Relaxed structures: I4/mmm Gd2BiO2(101) on P-3m1 SrZn2P2(0001)

2 cells of Gd2BiO2(101) on 4 of SrZn2P2(0001), with [010] along [11-20]; the film is strained by +4.8% and +0.2% in the plane and −1.8% along its normal. The learned potential PET-MAD placed the film on the substrate, for up to three pairs of terminations. DFT then relaxed up to 6 Å on each side of the interface, with the rest of the substrate held and the rest of the film rigid, and the same atoms of each slab alone.

The interface (8 Bi, 16 Gd, 16 O, 32 P, 16 Sr and 32 Zn atoms), relaxed in r2SCAN+rVV10:
120
Lattice="4.0681 0 0 0 14.0922 0 0 0 56" pbc="T T F"
Zn 2.032 1.176 7.487
Zn 4.066 4.699 7.487
Zn 2.032 8.222 7.487
Zn 4.066 11.745 7.487
P 4.065 2.349 7.835
P 2.031 5.872 7.835
P 4.065 9.395 7.835
P 2.031 12.918 7.835
Sr 4.066 0.001 9.901
Sr 2.032 3.524 9.901
Sr 4.066 7.047 9.901
Sr 2.032 10.57 9.901
P 2.033 1.174 11.836
P 4.067 4.697 11.836
P 2.033 8.22 11.836
P 4.067 11.743 11.836
Zn 0 2.349 12.5
Zn 2.034 5.872 12.5
Zn 0 9.395 12.5
Zn 2.034 12.918 12.5
Zn 2.034 1.174 14.342
Zn 0 4.697 14.342
Zn 2.034 8.22 14.342
Zn 0 11.743 14.342
P 0 2.349 15.009
P 2.034 5.872 15.009
P 0 9.395 15.009
P 2.034 12.918 15.009
Sr 0 0 16.961
Sr 2.034 3.523 16.961
Sr 0 7.046 16.961
Sr 2.034 10.569 16.961
P 2.034 1.174 18.912
P 0 4.697 18.912
P 2.034 8.22 18.912
P 0 11.743 18.912
Zn 0 2.349 19.579
Zn 2.034 5.872 19.579
Zn 0 9.395 19.579
Zn 2.034 12.918 19.579
Zn 2.034 1.174 21.422
Zn 0 4.697 21.422
Zn 2.034 8.22 21.422
Zn 0 11.743 21.422
P 0 2.349 22.089
P 2.034 5.872 22.089
P 0 9.395 22.089
P 2.034 12.918 22.089
Sr 0 0 24.04
Sr 2.034 3.523 24.04
Sr 0 7.046 24.04
Sr 2.034 10.569 24.04
P 2.034 1.174 25.991
P 0 4.697 25.991
P 2.034 8.22 25.991
P 0 11.743 25.991
Zn 0 2.349 26.658
Zn 2.034 5.872 26.658
Zn 0 9.395 26.658
Zn 2.034 12.918 26.658
Zn 2.034 1.174 28.501
Zn 0 4.697 28.501
Zn 2.034 8.22 28.501
Zn 0 11.743 28.501
P 4.038 2.346 29.159
P 2.029 5.868 29.169
P 0.029 9.393 29.159
P 2.038 12.914 29.169
Sr 0.013 0.023 31.115
Sr 1.919 3.487 31.117
Sr 4.053 7.069 31.115
Sr 2.147 10.533 31.116
P 3.804 4.707 33.039
P 0.259 11.753 33.039
P 1.97 1.171 33.191
P 2.095 8.217 33.191
Zn 1.721 5.737 33.602
Zn 2.342 12.783 33.601
Zn 3.893 2.482 33.909
Zn 0.172 9.528 33.91
Gd 3.525 6.913 35.491
Gd 0.535 13.957 35.49
O 1.45 5.964 35.664
O 2.609 13.009 35.664
Bi 3.458 2.63 36.735
Bi 0.605 9.675 36.737
O 3.323 6.231 37.588
O 0.736 13.276 37.588
Gd 1.316 5.218 37.792
Gd 2.743 12.263 37.791
Gd 0.876 0.795 39.116
Gd 3.182 7.842 39.116
O 1.145 6.817 39.383
O 2.914 13.862 39.383
Bi 3.054 3.582 40.6
Bi 1.004 10.628 40.6
O 1.012 0.162 41.241
O 3.046 7.208 41.241
Gd 1.012 6.237 41.56
Gd 3.046 13.283 41.56
Gd 1.014 1.768 42.742
Gd 3.048 8.814 42.742
O 3.047 0.797 43.06
O 1.013 7.843 43.06
Bi 3.041 4.541 43.985
Bi 1.007 11.587 43.985
O 1.012 1.209 44.906
O 3.046 8.255 44.906
Gd 3.045 0.126 45.104
Gd 1.011 7.172 45.104
Gd 1.013 2.644 46.583
Gd 3.047 9.69 46.583
O 3.047 1.67 46.719
O 1.013 8.716 46.719
Bi 3.037 5.303 47.26
Bi 1.003 12.349 47.26
Gd 3.048 0.745 48.575
O 1.013 1.608 48.632
Gd 1.014 7.791 48.575
O 3.047 8.655 48.632

The strained slab of I4/mmm Gd2BiO2(101) alone (8 Bi, 16 Gd and 16 O atoms), relaxed in r2SCAN+rVV10:
40
Lattice="4.0681 0 0 0 14.0922 0 0 0 26.88" pbc="T T F"
Gd 1.008 0.251 6.915
O 1.008 6.376 6.867
Gd 3.042 7.297 6.915
O 3.042 13.422 6.867
Bi 3.041 2.682 8.288
Bi 1.008 9.728 8.288
O 3.042 6.356 8.8
O 1.008 13.401 8.8
Gd 1.008 5.342 8.908
Gd 3.042 12.387 8.908
Gd 1.008 0.841 10.437
Gd 3.042 7.888 10.437
O 1.008 6.779 10.647
O 3.042 13.825 10.647
Bi 3.042 3.535 11.757
Bi 1.007 10.581 11.758
O 1.008 0.126 12.513
O 3.042 7.172 12.513
Gd 1.007 6.202 12.832
Gd 3.041 13.248 12.832
Gd 1.009 1.733 14.013
Gd 3.043 8.779 14.013
O 3.042 0.762 14.332
O 1.008 7.808 14.332
Bi 3.037 4.506 15.256
Bi 1.003 11.552 15.256
O 1.008 1.173 16.178
O 3.042 8.22 16.178
Gd 3.041 0.09 16.376
Gd 1.007 7.136 16.376
Gd 1.009 2.608 17.855
Gd 3.043 9.655 17.855
O 3.043 1.634 17.99
O 1.009 8.68 17.99
Bi 3.033 5.268 18.532
Bi 0.999 12.314 18.532
Gd 3.044 0.709 19.847
Gd 1.01 7.755 19.847
O 1.008 1.573 19.904
O 3.042 8.619 19.904

The interface (8 Bi, 16 Gd, 16 O, 32 P, 16 Sr and 32 Zn atoms), relaxed in r2SCAN+rVV10:
120
Lattice="4.0681 0 0 0 14.0922 0 0 0 53.76" pbc="T T F"
Zn 2.032 1.176 6.548
Zn 4.066 4.699 6.548
Zn 2.032 8.222 6.548
Zn 4.066 11.745 6.548
P 4.065 2.349 6.895
P 2.031 5.872 6.895
P 4.065 9.395 6.895
P 2.031 12.918 6.895
Sr 4.066 0.001 8.961
Sr 2.032 3.524 8.961
Sr 4.066 7.047 8.961
Sr 2.032 10.57 8.961
P 2.033 1.174 10.897
P 4.067 4.697 10.897
P 2.033 8.22 10.897
P 4.067 11.743 10.897
Zn 0 2.349 11.56
Zn 2.034 5.872 11.56
Zn 0 9.395 11.56
Zn 2.034 12.918 11.56
Zn 2.034 1.174 13.403
Zn 0 4.697 13.403
Zn 2.034 8.22 13.403
Zn 0 11.743 13.403
P 0 2.349 14.07
P 2.034 5.872 14.07
P 0 9.395 14.07
P 2.034 12.918 14.07
Sr 0 0 16.021
Sr 2.034 3.523 16.021
Sr 0 7.046 16.021
Sr 2.034 10.569 16.021
P 2.034 1.174 17.972
P 0 4.697 17.972
P 2.034 8.22 17.972
P 0 11.743 17.972
Zn 0 2.349 18.64
Zn 2.034 5.872 18.64
Zn 0 9.395 18.64
Zn 2.034 12.918 18.64
Zn 2.034 1.174 20.482
Zn 0 4.697 20.482
Zn 2.034 8.22 20.482
Zn 0 11.743 20.482
P 0 2.349 21.149
P 2.034 5.872 21.149
P 0 9.395 21.149
P 2.034 12.918 21.149
Sr 0 0 23.1
Sr 2.034 3.523 23.1
Sr 0 7.046 23.1
Sr 2.034 10.569 23.1
P 2.034 1.174 25.052
P 0 4.697 25.052
P 2.034 8.22 25.052
P 0 11.743 25.052
Zn 0 2.349 25.719
Zn 2.034 5.872 25.719
Zn 0 9.395 25.719
Zn 2.034 12.918 25.719
Zn 2.034 1.174 27.562
Zn 0 4.697 27.562
Zn 2.034 8.22 27.562
Zn 0 11.743 27.562
P 0.025 2.341 28.219
P 2.053 5.876 28.238
P 4.043 9.387 28.219
P 2.015 12.922 28.238
Sr 2.134 3.512 30.141
Sr 1.935 10.558 30.141
Sr 3.995 0.017 30.19
Sr 0.074 7.063 30.189
P 0.246 4.667 32.094
P 3.823 11.713 32.094
P 1.957 1.23 32.301
P 2.111 8.276 32.3
Zn 2.361 5.928 32.653
Zn 1.708 12.975 32.653
Zn 4.001 2.357 32.761
Zn 0.067 9.403 32.759
O 2.757 5.766 34.596
O 1.313 12.811 34.596
Gd 0.734 4.835 34.999
Gd 3.335 11.881 34.999
Gd 1.224 0.56 35.904
Gd 2.846 7.606 35.905
O 0.813 6.653 36.224
O 3.257 13.7 36.223
Bi 3.046 3.205 37.079
Bi 1.023 10.251 37.079
O 1.121 0.025 38.056
O 2.949 7.071 38.056
Gd 0.916 6.08 38.426
Gd 3.154 13.126 38.426
Gd 1.019 1.703 39.557
Gd 3.053 8.749 39.557
O 3.052 0.732 39.876
O 1.018 7.778 39.876
Bi 3.047 4.476 40.8
Bi 1.013 11.521 40.8
O 1.018 1.171 41.719
O 3.052 8.217 41.719
Gd 3.051 0.2 42.038
Gd 1.017 7.246 42.038
Gd 1.016 2.835 43.171
Gd 3.05 9.881 43.171
O 3.052 1.854 43.482
O 1.018 8.9 43.482
Bi 3.048 5.533 44.377
Bi 1.014 12.579 44.377
O 1.016 2.31 45.317
O 3.05 9.356 45.317
Gd 3.049 1.331 45.658
Gd 1.015 8.377 45.658
Gd 1.017 3.728 46.925
Gd 3.051 10.774 46.925
O 3.052 2.849 47.183
O 1.018 9.895 47.183
Bi 3.047 6.359 47.343
Bi 1.013 13.405 47.343

The strained slab of I4/mmm Gd2BiO2(101) alone (8 Bi, 16 Gd and 16 O atoms), relaxed in r2SCAN+rVV10:
40
Lattice="4.0681 0 0 0 14.0922 0 0 0 25.92" pbc="T T F"
O 3.053 5.923 6.469
O 1.019 12.968 6.469
Gd 1.019 5.014 6.906
Gd 3.053 12.059 6.907
Gd 1.019 0.538 8.019
Gd 3.053 7.585 8.019
O 1.019 6.606 8.308
O 3.053 13.652 8.308
Bi 3.053 3.191 8.844
Bi 1.019 10.238 8.845
O 1.019 -0.001 10.143
O 3.053 7.045 10.144
Gd 1.019 6.046 10.526
Gd 3.053 13.092 10.526
Gd 1.02 1.729 11.599
Gd 3.054 8.775 11.599
O 3.053 0.758 11.918
O 1.019 7.804 11.918
Bi 3.048 4.502 12.842
Bi 1.014 11.548 12.842
O 1.019 1.197 13.762
O 3.053 8.243 13.762
Gd 3.052 0.227 14.08
Gd 1.018 7.273 14.08
Gd 1.017 2.862 15.213
Gd 3.051 9.908 15.213
O 3.053 1.88 15.524
O 1.019 8.926 15.524
Bi 3.049 5.56 16.419
Bi 1.015 12.606 16.419
O 1.017 2.337 17.359
O 3.051 9.383 17.359
Gd 3.05 1.358 17.7
Gd 1.016 8.404 17.7
Gd 1.018 3.754 18.968
Gd 3.052 10.8 18.968
O 3.053 2.875 19.225
O 1.019 9.921 19.225
Bi 3.048 6.385 19.386
Bi 1.014 13.431 19.386

The interface (8 Bi, 16 Gd, 16 O, 32 P, 16 Sr and 32 Zn atoms), relaxed in r2SCAN+rVV10:
120
Lattice="4.0681 0 0 0 14.0922 0 0 0 56" pbc="T T F"
Zn 2.032 1.176 7.385
Zn 4.066 4.699 7.385
Zn 2.032 8.222 7.385
Zn 4.066 11.745 7.385
P 4.065 2.349 7.732
P 2.031 5.872 7.732
P 4.065 9.395 7.732
P 2.031 12.918 7.732
Sr 4.066 0.001 9.798
Sr 2.032 3.524 9.798
Sr 4.066 7.047 9.798
Sr 2.032 10.57 9.798
P 2.033 1.174 11.733
P 4.067 4.697 11.733
P 2.033 8.22 11.733
P 4.067 11.743 11.733
Zn 0 2.349 12.397
Zn 2.034 5.872 12.397
Zn 0 9.395 12.397
Zn 2.034 12.918 12.397
Zn 2.034 1.174 14.24
Zn 0 4.697 14.24
Zn 2.034 8.22 14.24
Zn 0 11.743 14.24
P 0 2.349 14.907
P 2.034 5.872 14.907
P 0 9.395 14.907
P 2.034 12.918 14.907
Sr 0 0 16.858
Sr 2.034 3.523 16.858
Sr 0 7.046 16.858
Sr 2.034 10.569 16.858
P 2.034 1.174 18.809
P 0 4.697 18.809
P 2.034 8.22 18.809
P 0 11.743 18.809
Zn 0 2.349 19.476
Zn 2.034 5.872 19.476
Zn 0 9.395 19.476
Zn 2.034 12.918 19.476
Zn 2.034 1.174 21.319
Zn 0 4.697 21.319
Zn 2.034 8.22 21.319
Zn 0 11.743 21.319
P 0 2.349 21.986
P 2.034 5.872 21.986
P 0 9.395 21.986
P 2.034 12.918 21.986
Sr 0 0 23.937
Sr 2.034 3.523 23.937
Sr 0 7.046 23.937
Sr 2.034 10.569 23.937
P 2.034 1.174 25.888
P 0 4.697 25.888
P 2.034 8.22 25.888
P 0 11.743 25.888
Zn 0 2.349 26.555
Zn 2.034 5.872 26.555
Zn 0 9.395 26.555
Zn 2.034 12.918 26.555
Zn 2.034 1.174 28.398
Zn 0 4.697 28.398
Zn 2.034 8.22 28.398
Zn 0 11.743 28.398
P 0.009 2.346 29.057
P 2.008 5.871 29.066
P 4.058 9.393 29.057
P 2.06 12.917 29.066
Sr 0.101 0.015 31.008
Sr 2.068 3.514 31.007
Sr 3.967 7.061 31.008
Sr 2 10.56 31.007
P 0.005 4.688 32.964
P 4.061 11.734 32.964
P 2.349 1.218 33.061
P 1.718 8.264 33.061
Zn 1.97 5.913 33.455
Zn 2.096 12.958 33.455
Zn 0.392 2.422 33.719
Zn 3.676 9.468 33.719
O 0.751 2.073 35.769
O 3.316 9.119 35.769
Bi 3.154 5.467 35.948
Bi 0.915 12.513 35.95
Gd 2.798 1.067 36.022
Gd 1.27 8.113 36.021
Gd 0.887 3.446 37.541
Gd 3.181 10.492 37.541
O 2.916 2.397 37.804
O 1.152 9.443 37.804
Bi 3.04 6.294 38.898
Bi 1.026 13.341 38.899
O 0.955 2.897 39.709
O 3.113 9.943 39.709
Gd 2.988 1.881 39.998
Gd 1.079 8.928 39.998
Gd 1.018 4.532 41.207
Gd 3.052 11.578 41.207
O 3.051 3.561 41.525
O 1.017 10.607 41.525
Bi 1.011 0.259 42.45
Bi 3.046 7.305 42.45
O 1.016 4 43.369
O 3.05 11.046 43.369
Gd 3.05 3.029 43.688
Gd 1.016 10.075 43.688
Gd 1.016 5.737 44.712
Gd 3.05 12.783 44.712
O 3.049 4.763 45.111
O 1.015 11.809 45.111
Bi 1.003 1.551 46.334
Bi 3.037 8.597 46.334
O 1.014 5.2 46.936
O 3.048 12.246 46.936
Gd 3.048 4.266 47.209
Gd 1.014 11.312 47.209
Gd 1.018 6.776 48.306
Gd 3.052 13.822 48.306
O 3.049 5.911 48.737
O 1.015 12.957 48.737

The strained slab of I4/mmm Gd2BiO2(101) alone (8 Bi, 16 Gd and 16 O atoms), relaxed in r2SCAN+rVV10:
40
Lattice="4.0681 0 0 0 14.0922 0 0 0 25.92" pbc="T T F"
Bi 3.05 5.345 6.415
Bi 1.016 12.391 6.415
O 1.017 1.861 6.613
O 3.051 8.906 6.613
Gd 3.051 0.965 6.845
Gd 1.017 8.011 6.845
Gd 1.017 3.371 8.19
Gd 3.051 10.417 8.19
O 3.051 2.336 8.529
O 1.017 9.383 8.529
Bi 3.053 6.143 9.329
Bi 1.019 13.189 9.329
O 1.018 2.808 10.393
O 3.052 9.854 10.393
Gd 3.052 1.798 10.671
Gd 1.018 8.845 10.671
Gd 1.019 4.471 11.858
Gd 3.053 11.517 11.858
O 3.052 3.5 12.176
O 1.018 10.546 12.176
Bi 1.012 0.197 13.101
Bi 3.046 7.244 13.101
O 1.018 3.939 14.02
O 3.052 10.985 14.02
Gd 3.051 2.968 14.339
Gd 1.017 10.014 14.339
Gd 1.017 5.676 15.363
Gd 3.051 12.722 15.363
O 3.05 4.702 15.762
O 1.016 11.748 15.762
Bi 1.004 1.489 16.985
Bi 3.038 8.536 16.985
O 1.015 5.139 17.587
O 3.049 12.185 17.587
Gd 3.049 4.205 17.86
Gd 1.015 11.251 17.86
Gd 1.019 6.715 18.957
Gd 3.053 13.761 18.957
O 3.05 5.849 19.388
O 1.016 12.896 19.388
